Relaxed structures from a DFT study of these cases:
- MoCl5 adsorbed on a full inhibitor layer of dichlorodimethylsilane (bound by SiMe2Cl2 → SiC2H6* + 2 Cl*; 2.0 per nm²) on bare W(110)
- the reaction MoCl5 → MoCl4* + Cl* at a full inhibitor layer of dichlorodimethylsilane (bound by SiMe2Cl2 → SiC2H6* + 2 Cl*; 2.0 per nm²) on bare W(110)
- MoCl5 adsorbed on a full inhibitor layer of dichlorodimethylsilane (bound by SiMe2Cl2 → SiC2H6* + 2 Cl*; 2.0 per nm²), less one molecule per cell, on bare W(110)
- the reaction MoCl5 → MoCl4* + Cl* at a full inhibitor layer of dichlorodimethylsilane (bound by SiMe2Cl2 → SiC2H6* + 2 Cl*; 2.0 per nm²), less one molecule per cell, on bare W(110)

They can include metastable forms and reference structures, such as a clean host or a free molecule. Learned potentials proposed many of the starting structures, and made any amorphous part.

A slab (C6Cl11H18MoSi3W84, net moment 2.7 μB), relaxed in r2SCAN+rVV10 with the first 42 atoms held:
123
Lattice="12.9382 0 0 -5.9863 11.47 0 0 0 27.5" pbc="T T F"
W 3.862 0.273 6
W 11.586 0.819 6
W 6.373 1.365 6
W 1.159 1.912 6
W 8.883 2.458 6
W 3.669 3.004 6
W -1.545 3.55 6
W 6.179 4.096 6
W 0.965 4.643 6
W 8.69 5.189 6
W 3.476 5.735 6
W -1.738 6.281 6
W 5.986 6.827 6
W 0.772 7.374 6
W 8.497 7.92 6
W 3.283 8.466 6
W -1.931 9.012 6
W 5.793 9.558 6
W 0.579 10.104 6
W -4.635 10.651 6
W 3.09 11.197 6
W 0 0 8.235
W 7.724 0.546 8.235
W 2.51 1.092 8.235
W 10.235 1.639 8.235
W 5.021 2.185 8.235
W -0.193 2.731 8.235
W 7.531 3.277 8.235
W 2.317 3.823 8.235
W 10.042 4.37 8.235
W 4.828 4.916 8.235
W -0.386 5.462 8.235
W 7.338 6.008 8.235
W 2.124 6.554 8.235
W -3.09 7.101 8.235
W 4.635 7.647 8.235
W -0.579 8.193 8.235
W 7.145 8.739 8.235
W 1.931 9.285 8.235
W -3.283 9.832 8.235
W 4.441 10.378 8.235
W -0.772 10.924 8.235
W -1.555 3.545 10.45
W 3.877 0.275 10.454
W 11.588 0.825 10.479
W 6.39 1.384 10.475
W 1.145 1.894 10.47
W 8.891 2.46 10.461
W 3.664 2.999 10.457
W 6.174 4.102 10.463
W 0.972 4.642 10.478
W 8.69 5.187 10.481
W 3.474 5.737 10.473
W -1.738 6.263 10.454
W 5.981 6.831 10.465
W 0.776 7.373 10.497
W 8.504 7.913 10.476
W 3.274 8.457 10.484
W -1.935 9.004 10.487
W 5.795 9.571 10.458
W 0.584 10.112 10.48
W -4.63 10.66 10.485
W 3.089 11.213 10.49
W -0.17 2.752 12.608
W 2.357 3.807 12.599
W 10.104 4.376 12.615
W 4.794 4.908 12.623
W 4.643 7.674 12.611
W -0.594 8.144 12.569
W 7.078 8.746 12.597
W 4.405 10.413 12.601
W -0.757 10.932 12.628
W 7.717 0.644 12.661
W 2.534 1.043 12.697
W 5.021 2.207 12.703
W 7.521 3.335 12.733
W -0.358 5.396 12.683
W 7.311 6.066 12.688
W 2.121 6.527 12.742
W -3.093 7.065 12.697
W 1.919 9.325 12.702
W -3.225 9.825 12.651
W 6.956 11.414 12.714
W 10.242 1.622 12.751
Cl 0.742 1.48 14.492
Cl 0.107 9.457 14.531
Si 8.499 4.778 14.617
Cl 4.035 6.313 14.577
H 6.775 6.883 14.586
H 7.804 0.121 14.794
Cl 0.636 6.165 14.791
Cl -3.013 8.461 14.766
Cl 3.544 9.532 14.794
Cl 6.988 9.927 14.821
Si 3.795 1.863 14.883
Si 6.468 2.394 14.865
H 2.305 3.961 14.987
Cl 10.446 1.414 15.186
C 7.382 6.201 15.245
C 7.271 0.81 15.49
C 2.883 3.322 15.686
H 10.658 4.117 15.719
H 8.009 6.9 15.798
H 6.629 5.773 15.904
H -1.713 11.077 15.9
H 6.55 0.176 16.009
C 9.707 4.535 16.049
C 3.781 0.528 16.21
H 8.056 1.084 16.198
H 3.55 4.007 16.209
H 2.738 0.287 16.441
H 2.149 2.949 16.407
H 5.592 4.206 16.424
C 6.155 3.281 16.516
H 9.886 5.508 16.51
Mo 5.121 10.708 16.496
H 9.294 3.854 16.799
H 7.109 3.502 17.002
H 4.238 0.879 17.14
H 5.611 2.622 17.197
Cl 5.472 8.589 17.394
Cl -0.137 0.372 17.588
Cl 3.429 11.245 17.977

A slab (C6Cl11H18MoSi3W84, net moment 2 μB), relaxed in r2SCAN+rVV10 with the first 42 atoms held:
123
Lattice="12.9382 0 0 -5.9863 11.47 0 0 0 27.5" pbc="T T F"
W 3.862 0.273 6
W 11.586 0.819 6
W 6.373 1.365 6
W 1.159 1.912 6
W 8.883 2.458 6
W 3.669 3.004 6
W -1.545 3.55 6
W 6.179 4.096 6
W 0.965 4.643 6
W 8.69 5.189 6
W 3.476 5.735 6
W -1.738 6.281 6
W 5.986 6.827 6
W 0.772 7.374 6
W 8.497 7.92 6
W 3.283 8.466 6
W -1.931 9.012 6
W 5.793 9.558 6
W 0.579 10.104 6
W -4.635 10.651 6
W 3.09 11.197 6
W 0 0 8.235
W 7.724 0.546 8.235
W 2.51 1.092 8.235
W 10.235 1.639 8.235
W 5.021 2.185 8.235
W -0.193 2.731 8.235
W 7.531 3.277 8.235
W 2.317 3.823 8.235
W 10.042 4.37 8.235
W 4.828 4.916 8.235
W -0.386 5.462 8.235
W 7.338 6.008 8.235
W 2.124 6.554 8.235
W -3.09 7.101 8.235
W 4.635 7.647 8.235
W -0.579 8.193 8.235
W 7.145 8.739 8.235
W 1.931 9.285 8.235
W -3.283 9.832 8.235
W 4.441 10.378 8.235
W -0.772 10.924 8.235
W 3.882 0.28 10.441
W 1.157 1.92 10.447
W 11.573 0.806 10.489
W 6.384 1.369 10.466
W 8.89 2.45 10.456
W 3.655 3.008 10.459
W -1.539 3.543 10.454
W 6.171 4.091 10.46
W 0.973 4.644 10.489
W 8.687 5.18 10.486
W 3.468 5.721 10.473
W -1.726 6.281 10.473
W 5.989 6.83 10.466
W 0.767 7.375 10.492
W 8.5 7.904 10.485
W 3.28 8.471 10.486
W -1.931 9.011 10.477
W 5.789 9.564 10.484
W 0.568 10.102 10.482
W -4.64 10.641 10.473
W 3.079 11.199 10.484
W 0.045 0.048 12.587
W 2.489 1.048 12.6
W 10.199 1.607 12.644
W 10.043 4.426 12.634
W 4.778 4.896 12.624
W -0.427 5.409 12.631
W 4.68 7.654 12.573
W 1.982 9.314 12.627
W -3.256 9.883 12.58
W -0.758 10.93 12.648
W 7.721 0.596 12.657
W 5.011 2.193 12.701
W -0.228 2.775 12.661
W 7.504 3.283 12.714
W 2.27 3.72 12.716
W 7.273 6.006 12.679
W 2.143 6.52 12.684
W -3.101 7.076 12.681
W -0.577 8.188 12.708
W 7.107 8.717 12.709
W 4.407 10.376 12.78
Cl 3.97 6.374 14.551
Cl 0.39 6.589 14.592
H 6.791 6.786 14.627
Cl -3.864 8.596 14.578
Cl 6.299 10.303 14.588
Cl 11.547 2.125 14.741
Si 3.469 2.164 14.708
H 2.038 4.442 14.729
Si 8.41 4.587 14.673
Cl -0.631 9.67 14.762
H 7.657 0.157 14.884
Si 6.374 2.418 14.872
Cl 3.147 9.582 14.888
C 7.33 6.047 15.277
C 2.497 3.664 15.388
C 7.217 0.892 15.589
H 1.654 3.25 15.945
H 6.54 5.612 15.884
H 7.965 6.678 15.901
H 3.866 0.065 16.031
H 2.192 0.622 16.144
C 3.237 0.948 16.137
H 3.122 4.258 16.058
H 6.531 0.293 16.196
H 8.049 1.212 16.221
H 10.346 4.583 16.235
C 9.345 4.149 16.259
H 9.458 3.069 16.362
H 5.279 4.178 16.369
C 5.898 3.29 16.495
H 3.436 1.424 17.101
H 5.341 2.576 17.108
H 6.785 3.562 17.072
H 8.818 4.546 17.129
Cl 5.256 8.029 17.18
Cl 10.254 0.186 17.361
Cl 1.467 8.841 17.587
Mo 3.624 9.513 17.644
Cl 3.852 9.472 19.895

A slab (C6Cl11H18MoSi3W84, net moment 2.7 μB), relaxed in r2SCAN+rVV10 with the first 42 atoms held:
123
Lattice="12.9382 0 0 -5.9863 11.47 0 0 0 27.5" pbc="T T F"
W 3.862 0.273 6
W 11.586 0.819 6
W 6.373 1.365 6
W 1.159 1.912 6
W 8.883 2.458 6
W 3.669 3.004 6
W -1.545 3.55 6
W 6.179 4.096 6
W 0.965 4.643 6
W 8.69 5.189 6
W 3.476 5.735 6
W -1.738 6.281 6
W 5.986 6.827 6
W 0.772 7.374 6
W 8.497 7.92 6
W 3.283 8.466 6
W -1.931 9.012 6
W 5.793 9.558 6
W 0.579 10.104 6
W -4.635 10.651 6
W 3.09 11.197 6
W 0 0 8.235
W 7.724 0.546 8.235
W 2.51 1.092 8.235
W 10.235 1.639 8.235
W 5.021 2.185 8.235
W -0.193 2.731 8.235
W 7.531 3.277 8.235
W 2.317 3.823 8.235
W 10.042 4.37 8.235
W 4.828 4.916 8.235
W -0.386 5.462 8.235
W 7.338 6.008 8.235
W 2.124 6.554 8.235
W -3.09 7.101 8.235
W 4.635 7.647 8.235
W -0.579 8.193 8.235
W 7.145 8.739 8.235
W 1.931 9.285 8.235
W -3.283 9.832 8.235
W 4.441 10.378 8.235
W -0.772 10.924 8.235
W -1.555 3.545 10.45
W 3.878 0.274 10.455
W 11.588 0.824 10.478
W 6.39 1.384 10.475
W 1.146 1.893 10.468
W 8.891 2.459 10.461
W 3.664 2.999 10.457
W 6.174 4.102 10.462
W 0.972 4.642 10.478
W 8.69 5.187 10.48
W 3.474 5.737 10.473
W -1.738 6.262 10.454
W 5.98 6.831 10.465
W 0.776 7.373 10.496
W 8.503 7.913 10.476
W 3.274 8.457 10.485
W -1.934 9.004 10.486
W 5.795 9.571 10.457
W 0.585 10.113 10.481
W -4.63 10.66 10.485
W 3.088 11.214 10.49
W -0.169 2.751 12.607
W 2.357 3.805 12.595
W 10.105 4.375 12.613
W 4.794 4.907 12.622
W 4.641 7.675 12.615
W -0.595 8.141 12.566
W 7.079 8.746 12.596
W 4.407 10.414 12.599
W -0.757 10.933 12.629
W 7.718 0.645 12.664
W 2.537 1.041 12.697
W 5.021 2.206 12.704
W 7.521 3.336 12.732
W -0.357 5.395 12.682
W 7.311 6.067 12.688
W 2.119 6.525 12.742
W -3.093 7.064 12.696
W 1.919 9.324 12.703
W -3.224 9.824 12.651
W 6.959 11.415 12.711
W 10.243 1.62 12.751
Cl 0.743 1.481 14.493
Cl 0.111 9.448 14.529
Si 8.499 4.778 14.615
Cl 4.033 6.303 14.576
H 6.775 6.883 14.585
H 7.811 0.109 14.786
Cl 0.639 6.154 14.793
Cl -3.01 8.459 14.765
Cl 3.554 9.52 14.786
Cl 6.995 9.931 14.821
Si 3.8 1.853 14.887
Si 6.472 2.386 14.862
H 2.317 3.95 15.009
Cl 10.453 1.397 15.188
C 7.38 6.199 15.244
C 7.277 0.8 15.48
C 2.893 3.307 15.704
H 10.647 4.08 15.72
H 8.004 6.898 15.801
H 6.625 5.769 15.899
H -1.705 11.062 15.891
H 6.556 0.167 15.999
C 9.719 4.551 16.039
C 3.789 0.51 16.206
H 8.061 1.075 16.187
H 3.563 3.986 16.23
H 2.745 0.268 16.435
H 2.161 2.929 16.424
H 5.611 4.193 16.438
H 9.942 5.54 16.447
C 6.169 3.263 16.52
Mo 5.122 10.688 16.498
H 9.289 3.929 16.829
H 7.127 3.475 17.002
H 4.244 0.856 17.139
H 5.624 2.603 17.199
Cl 5.475 8.564 17.387
Cl -0.15 0.348 17.615
Cl 3.414 11.206 17.965

A slab (C6Cl11H18MoSi3W84, net moment 0.3 μB), relaxed in r2SCAN+rVV10 with the first 42 atoms held:
123
Lattice="12.9382 0 0 -5.9863 11.47 0 0 0 27.5" pbc="T T F"
W 3.862 0.273 6
W 11.586 0.819 6
W 6.373 1.365 6
W 1.159 1.912 6
W 8.883 2.458 6
W 3.669 3.004 6
W -1.545 3.55 6
W 6.179 4.096 6
W 0.965 4.643 6
W 8.69 5.189 6
W 3.476 5.735 6
W -1.738 6.281 6
W 5.986 6.827 6
W 0.772 7.374 6
W 8.497 7.92 6
W 3.283 8.466 6
W -1.931 9.012 6
W 5.793 9.558 6
W 0.579 10.104 6
W -4.635 10.651 6
W 3.09 11.197 6
W 0 0 8.235
W 7.724 0.546 8.235
W 2.51 1.092 8.235
W 10.235 1.639 8.235
W 5.021 2.185 8.235
W -0.193 2.731 8.235
W 7.531 3.277 8.235
W 2.317 3.823 8.235
W 10.042 4.37 8.235
W 4.828 4.916 8.235
W -0.386 5.462 8.235
W 7.338 6.008 8.235
W 2.124 6.554 8.235
W -3.09 7.101 8.235
W 4.635 7.647 8.235
W -0.579 8.193 8.235
W 7.145 8.739 8.235
W 1.931 9.285 8.235
W -3.283 9.832 8.235
W 4.441 10.378 8.235
W -0.772 10.924 8.235
W 11.575 0.836 10.435
W 8.866 2.468 10.443
W 8.505 7.904 10.449
W -4.602 10.64 10.433
W 3.881 0.295 10.455
W 6.366 1.367 10.472
W 1.146 1.911 10.474
W 3.64 2.998 10.479
W -1.559 3.551 10.48
W 6.158 4.082 10.472
W 0.962 4.638 10.503
W 8.682 5.183 10.485
W 3.486 5.728 10.471
W -1.717 6.286 10.503
W 5.989 6.828 10.483
W 0.786 7.377 10.502
W 3.298 8.459 10.482
W -1.912 9.005 10.483
W 5.801 9.564 10.46
W 0.58 10.107 10.477
W 3.069 11.195 10.466
W -3.239 9.873 12.512
W 0.057 0.003 12.572
W 7.72 0.506 12.633
W 9.957 4.337 12.639
W 4.757 4.908 12.624
W 7.188 8.693 12.646
W 4.494 10.433 12.613
W 2.486 1.085 12.708
W 10.182 1.672 12.651
W 4.978 2.194 12.75
W -0.291 2.74 12.721
W 7.433 3.275 12.716
W 2.253 3.756 12.696
W -0.425 5.45 12.695
W 7.294 5.963 12.669
W 2.165 6.574 12.655
W -3.113 7.108 12.674
W 4.684 7.69 12.658
W -0.524 8.279 12.714
W -0.737 10.952 12.671
W 2.012 9.339 12.752
Cl 0.573 6.729 14.544
Cl -3.976 8.639 14.505
Cl -2.224 5.652 14.587
Cl 3.973 6.343 14.572
H 7.022 6.742 14.594
Cl 5.519 9.161 14.631
Mo 11.614 0.48 14.702
H 1.968 4.504 14.705
Cl 1.111 0.112 14.822
Cl 9.216 1.019 14.837
Si 3.446 2.268 14.809
Si 8.155 4.295 14.845
Cl -0.969 9.696 14.773
Si 6.115 2.594 15.041
Cl 2.274 9.364 15.087
Cl -0.621 2.754 15.184
C 7.489 6.014 15.311
C 2.476 3.795 15.397
H 6.825 0.207 15.621
H 8.292 6.573 15.79
H 1.663 3.392 15.999
H 3.1 4.437 16.017
H 6.688 5.879 16.033
C 6.578 1.126 16.146
H 10.013 3.331 16.229
H 5.175 4.731 16.165
H 3.634 0.201 16.254
C 3.336 1.239 16.404
C 9.058 3.809 16.433
C 5.627 3.794 16.472
H 2.3 1.258 16.746
H 5.727 0.909 16.789
H 7.413 1.373 16.805
Cl 11.512 0.001 17.038
H 8.471 3.114 17.034
H 9.236 4.706 17.03
H 4.913 3.271 17.107
H 6.484 4.01 17.112
H 3.935 1.657 17.211

A slab (C4Cl9H12MoSi2W84, net moment 0.9 μB), relaxed in r2SCAN+rVV10 with the first 42 atoms held:
112
Lattice="12.9382 0 0 -5.9863 11.47 0 0 0 25" pbc="T T F"
W 3.862 0.273 6
W 11.586 0.819 6
W 6.373 1.365 6
W 1.159 1.912 6
W 8.883 2.458 6
W 3.669 3.004 6
W -1.545 3.55 6
W 6.179 4.096 6
W 0.965 4.643 6
W 8.69 5.189 6
W 3.476 5.735 6
W -1.738 6.281 6
W 5.986 6.827 6
W 0.772 7.374 6
W 8.497 7.92 6
W 3.283 8.466 6
W -1.931 9.012 6
W 5.793 9.558 6
W 0.579 10.104 6
W -4.635 10.651 6
W 3.09 11.197 6
W 0 0 8.235
W 7.724 0.546 8.235
W 2.51 1.092 8.235
W 10.235 1.639 8.235
W 5.021 2.185 8.235
W -0.193 2.731 8.235
W 7.531 3.277 8.235
W 2.317 3.823 8.235
W 10.042 4.37 8.235
W 4.828 4.916 8.235
W -0.386 5.462 8.235
W 7.338 6.008 8.235
W 2.124 6.554 8.235
W -3.09 7.101 8.235
W 4.635 7.647 8.235
W -0.579 8.193 8.235
W 7.145 8.739 8.235
W 1.931 9.285 8.235
W -3.283 9.832 8.235
W 4.441 10.378 8.235
W -0.772 10.924 8.235
W 0.74 7.383 10.429
W 3.87 0.281 10.474
W 11.602 0.831 10.487
W 6.382 1.366 10.463
W 1.174 1.928 10.503
W 8.893 2.453 10.483
W 3.661 3.037 10.464
W -1.546 3.545 10.49
W 6.176 4.091 10.46
W 0.962 4.643 10.483
W 8.676 5.175 10.487
W 3.477 5.732 10.467
W -1.742 6.278 10.462
W 5.988 6.811 10.484
W 8.49 7.919 10.477
W 3.274 8.454 10.457
W -1.945 9.02 10.483
W 5.786 9.557 10.456
W 0.571 10.103 10.479
W -4.645 10.662 10.464
W 3.101 11.195 10.465
W 2.52 1.155 12.64
W 5.008 2.169 12.617
W -0.39 5.494 12.602
W 7.345 5.966 12.645
W 2.081 6.565 12.622
W -3.095 7.08 12.626
W 1.946 9.31 12.575
W -3.275 9.862 12.62
W 4.468 10.351 12.602
W 6.93 11.382 12.64
W 7.754 0.477 12.668
W 10.245 1.58 12.693
W -0.18 2.748 12.711
W 7.558 3.231 12.713
W 10.038 4.312 12.706
W 4.901 4.922 12.749
W 4.615 7.631 12.666
W -0.639 8.137 12.703
W 7.206 8.77 12.65
W -0.783 10.997 12.651
W 2.397 3.942 12.784
Cl 0.796 1.176 14.561
Cl -1.048 4.339 14.613
Cl 8.155 7.316 14.574
Cl 1.3 8.031 14.637
Cl -1.652 9.673 14.584
H 10.644 0.89 14.653
Si 6.443 1.759 14.682
H 2.159 11.078 14.728
Si 8.941 3.02 14.789
Mo 3.303 6.13 14.894
Cl 4.63 8.214 15.055
Cl 2.265 3.936 15.234
Cl 5.388 5.042 15.152
C 7.344 0.147 15.278
C 10.148 1.633 15.342
H 0.6 10.875 15.525
H 10.974 2.132 15.854
H 9.659 0.968 16.053
H 7.825 0.462 16.208
H 4.633 2.671 16.171
C 5.563 2.128 16.319
H 8.077 4.82 16.288
C 8.825 4.032 16.376
H 9.789 4.49 16.613
H 5.341 1.165 16.785
H 6.195 2.703 17
H 8.555 3.387 17.218
Cl 2.835 6.462 17.204

A slab (C4Cl9H12MoSi2W84, net moment 0.9 μB), relaxed in r2SCAN+rVV10 with the first 42 atoms held:
112
Lattice="12.9382 0 0 -5.9863 11.47 0 0 0 25" pbc="T T F"
W 3.862 0.273 6
W 11.586 0.819 6
W 6.373 1.365 6
W 1.159 1.912 6
W 8.883 2.458 6
W 3.669 3.004 6
W -1.545 3.55 6
W 6.179 4.096 6
W 0.965 4.643 6
W 8.69 5.189 6
W 3.476 5.735 6
W -1.738 6.281 6
W 5.986 6.827 6
W 0.772 7.374 6
W 8.497 7.92 6
W 3.283 8.466 6
W -1.931 9.012 6
W 5.793 9.558 6
W 0.579 10.104 6
W -4.635 10.651 6
W 3.09 11.197 6
W 0 0 8.235
W 7.724 0.546 8.235
W 2.51 1.092 8.235
W 10.235 1.639 8.235
W 5.021 2.185 8.235
W -0.193 2.731 8.235
W 7.531 3.277 8.235
W 2.317 3.823 8.235
W 10.042 4.37 8.235
W 4.828 4.916 8.235
W -0.386 5.462 8.235
W 7.338 6.008 8.235
W 2.124 6.554 8.235
W -3.09 7.101 8.235
W 4.635 7.647 8.235
W -0.579 8.193 8.235
W 7.145 8.739 8.235
W 1.931 9.285 8.235
W -3.283 9.832 8.235
W 4.441 10.378 8.235
W -0.772 10.924 8.235
W 3.661 3.012 10.442
W -1.734 6.278 10.448
W 3.849 0.285 10.48
W 11.578 0.803 10.483
W 6.374 1.368 10.485
W 1.151 1.922 10.466
W 8.893 2.446 10.457
W -1.523 3.545 10.465
W 6.17 4.102 10.45
W 0.974 4.653 10.49
W 8.697 5.187 10.472
W 3.485 5.751 10.488
W 6.002 6.829 10.46
W 0.776 7.38 10.484
W 8.505 7.925 10.469
W 3.286 8.467 10.479
W -1.934 9.021 10.499
W 5.771 9.545 10.477
W 0.555 10.127 10.459
W -4.634 10.641 10.47
W 3.079 11.187 10.488
W 2.548 1.108 12.606
W 10.24 1.617 12.63
W 5.04 2.224 12.64
W -0.193 2.722 12.63
W 10.025 4.407 12.648
W 4.825 4.897 12.615
W 7.333 5.983 12.593
W -0.618 8.116 12.616
W 7.168 8.756 12.631
W 6.913 11.445 12.61
W 7.76 0.586 12.695
W 7.547 3.294 12.678
W 2.372 3.818 12.653
W -0.385 5.494 12.655
W 2.179 6.613 12.745
W -3.077 7.075 12.681
W 4.711 7.602 12.74
W 1.915 9.312 12.665
W -3.294 9.837 12.673
W -0.747 10.97 12.717
W 4.386 10.302 12.775
Cl 0.61 4.036 14.527
Cl 12.045 1.372 14.557
Cl -4.118 8.447 14.599
Cl 0.125 9.375 14.56
Cl -2.576 11.323 14.61
Si 6.657 2.24 14.752
Si 8.622 4.147 14.835
H 2.068 11.459 14.794
Mo 3.056 8.596 14.923
H 7.278 6.304 15.099
Cl 1.88 6.553 15.195
Cl 5.017 7.303 15.156
Cl 4.504 10.475 15.224
C 7.507 0.704 15.452
C 7.805 5.586 15.739
H 6.779 0.089 15.984
H 9.957 2.319 15.977
H 5.145 3.816 15.972
H 8.281 1.014 16.156
C 5.582 2.84 16.183
C 9.562 3.298 16.241
H 8.552 6.16 16.293
H 4.766 2.131 16.351
H 7.061 5.213 16.449
H 10.408 3.938 16.51
H 6.17 2.892 17.106
H 8.929 3.203 17.13
Cl 2.344 9.09 17.134

A slab (C4Cl9H12MoSi2W84, net moment 0.8 μB), relaxed in r2SCAN+rVV10 with the first 42 atoms held:
112
Lattice="12.9382 0 0 -5.9863 11.47 0 0 0 25" pbc="T T F"
W 3.862 0.273 6
W 11.586 0.819 6
W 6.373 1.365 6
W 1.159 1.912 6
W 8.883 2.458 6
W 3.669 3.004 6
W -1.545 3.55 6
W 6.179 4.096 6
W 0.965 4.643 6
W 8.69 5.189 6
W 3.476 5.735 6
W -1.738 6.281 6
W 5.986 6.827 6
W 0.772 7.374 6
W 8.497 7.92 6
W 3.283 8.466 6
W -1.931 9.012 6
W 5.793 9.558 6
W 0.579 10.104 6
W -4.635 10.651 6
W 3.09 11.197 6
W 0 0 8.235
W 7.724 0.546 8.235
W 2.51 1.092 8.235
W 10.235 1.639 8.235
W 5.021 2.185 8.235
W -0.193 2.731 8.235
W 7.531 3.277 8.235
W 2.317 3.823 8.235
W 10.042 4.37 8.235
W 4.828 4.916 8.235
W -0.386 5.462 8.235
W 7.338 6.008 8.235
W 2.124 6.554 8.235
W -3.09 7.101 8.235
W 4.635 7.647 8.235
W -0.579 8.193 8.235
W 7.145 8.739 8.235
W 1.931 9.285 8.235
W -3.283 9.832 8.235
W 4.441 10.378 8.235
W -0.772 10.924 8.235
W 3.297 8.455 10.448
W 3.851 0.254 10.473
W 11.561 0.828 10.451
W 6.368 1.373 10.456
W 1.154 1.903 10.469
W 8.884 2.458 10.47
W 3.671 2.991 10.473
W -1.534 3.558 10.453
W 6.166 4.099 10.464
W 0.972 4.621 10.476
W 8.677 5.197 10.473
W 3.476 5.721 10.478
W -1.737 6.275 10.485
W 5.996 6.836 10.48
W 0.771 7.356 10.502
W 8.503 7.945 10.474
W -1.921 9.001 10.488
W 5.808 9.572 10.463
W 0.581 10.094 10.47
W -4.631 10.648 10.475
W 3.081 11.187 10.466
W 12.899 0.026 12.637
W 7.72 0.563 12.633
W 10.205 1.674 12.607
W 5.053 2.156 12.642
W 2.284 3.783 12.621
W 7.358 6.053 12.599
W 2.173 6.575 12.643
W -3.113 7.07 12.62
W 4.609 7.672 12.583
W 4.375 10.354 12.609
W -0.712 10.948 12.609
W 2.522 1.079 12.716
W -0.231 2.721 12.651
W 7.514 3.299 12.706
W 9.972 4.327 12.697
W 4.829 4.907 12.694
W -0.42 5.39 12.715
W -0.573 8.187 12.668
W 1.912 9.197 12.658
W 7.134 8.813 12.765
W -3.263 9.813 12.756
Cl 9.384 0.24 14.533
Cl 1.463 5.217 14.582
H 4.531 5.762 14.594
Cl -1.449 6.769 14.563
Cl 0.32 9.63 14.59
Si 6.021 3.477 14.742
Cl -0.524 1.414 14.789
Si 8.628 4.078 14.933
Mo -4.836 10.916 14.895
Cl 2.654 1.366 15.135
H 7.766 6.471 15.248
Cl 6.766 8.842 15.181
Cl -2.945 9.52 15.191
C 5.044 5.033 15.295
C 8.278 5.705 15.84
H 4.233 4.674 15.933
H 5.693 5.701 15.863
H 6.329 1.402 16.094
H 10.29 2.674 16.177
H 9.226 6.154 16.151
C 5.87 2.376 16.268
C 9.253 2.972 16.339
H 8.669 2.062 16.466
H 4.823 2.224 16.535
H 7.694 5.531 16.75
H 6.368 2.853 17.118
H 9.207 3.535 17.275
Cl -5.194 11.131 17.253

A slab (C4Cl9H12MoSi2W84, net moment 1 μB), relaxed in r2SCAN+rVV10 with the first 42 atoms held:
112
Lattice="12.9382 0 0 -5.9863 11.47 0 0 0 25" pbc="T T F"
W 3.862 0.273 6
W 11.586 0.819 6
W 6.373 1.365 6
W 1.159 1.912 6
W 8.883 2.458 6
W 3.669 3.004 6
W -1.545 3.55 6
W 6.179 4.096 6
W 0.965 4.643 6
W 8.69 5.189 6
W 3.476 5.735 6
W -1.738 6.281 6
W 5.986 6.827 6
W 0.772 7.374 6
W 8.497 7.92 6
W 3.283 8.466 6
W -1.931 9.012 6
W 5.793 9.558 6
W 0.579 10.104 6
W -4.635 10.651 6
W 3.09 11.197 6
W 0 0 8.235
W 7.724 0.546 8.235
W 2.51 1.092 8.235
W 10.235 1.639 8.235
W 5.021 2.185 8.235
W -0.193 2.731 8.235
W 7.531 3.277 8.235
W 2.317 3.823 8.235
W 10.042 4.37 8.235
W 4.828 4.916 8.235
W -0.386 5.462 8.235
W 7.338 6.008 8.235
W 2.124 6.554 8.235
W -3.09 7.101 8.235
W 4.635 7.647 8.235
W -0.579 8.193 8.235
W 7.145 8.739 8.235
W 1.931 9.285 8.235
W -3.283 9.832 8.235
W 4.441 10.378 8.235
W -0.772 10.924 8.235
W 3.855 0.28 10.46
W 11.582 0.791 10.484
W 6.379 1.372 10.487
W 1.154 1.905 10.467
W 8.892 2.458 10.452
W 3.665 3.011 10.467
W -1.548 3.536 10.474
W 6.156 4.107 10.475
W 0.967 4.64 10.47
W 8.682 5.172 10.478
W 3.463 5.746 10.468
W -1.748 6.27 10.473
W 5.996 6.826 10.47
W 0.779 7.37 10.457
W 8.511 7.912 10.467
W 3.287 8.473 10.463
W -1.923 9.017 10.463
W 5.792 9.549 10.496
W 0.578 10.105 10.47
W -4.627 10.639 10.472
W 3.093 11.206 10.496
W 2.521 1.121 12.576
W -0.161 2.73 12.61
W 4.836 4.914 12.638
W -0.361 5.407 12.628
W 2.11 6.601 12.635
W -3.091 7.065 12.594
W -0.604 8.166 12.617
W 7.12 8.717 12.623
W 1.851 9.252 12.609
W -0.774 10.944 12.61
W 12.903 0.011 12.681
W 7.755 0.582 12.662
W 10.233 1.61 12.701
W 4.987 2.18 12.733
W 7.531 3.286 12.66
W 2.297 3.799 12.665
W 10.097 4.382 12.721
W 7.349 6.007 12.709
W 4.609 7.621 12.701
W -3.218 9.877 12.69
W 4.384 10.32 12.777
H 4.544 1.221 14.615
Cl 12.009 1.526 14.593
Si 8.922 2.891 14.648
Si 6.007 3.618 14.646
Cl 1.309 5.264 14.591
Cl -2.183 8.299 14.592
Cl 0.888 10.668 14.554
H -2.39 5.131 14.678
Cl -4.967 10.178 14.705
Mo 5.86 8.754 14.901
Cl 7.607 6.909 14.997
Cl 4.184 7.045 15.088
C 5.039 2.012 15.235
Cl 4.198 10.434 15.217
C 10.026 4.352 15.299
H 5.766 1.453 15.829
H 4.238 2.397 15.867
H 10.823 3.912 15.902
H 9.36 4.95 15.926
H 8.102 1.086 16.187
C 8.764 1.947 16.27
C 6.023 4.37 16.376
H 6.677 5.225 16.504
H 9.745 1.589 16.588
H 5.006 4.684 16.621
H 8.387 2.618 17.047
H 6.304 3.586 17.083
Cl 6.229 8.716 17.278
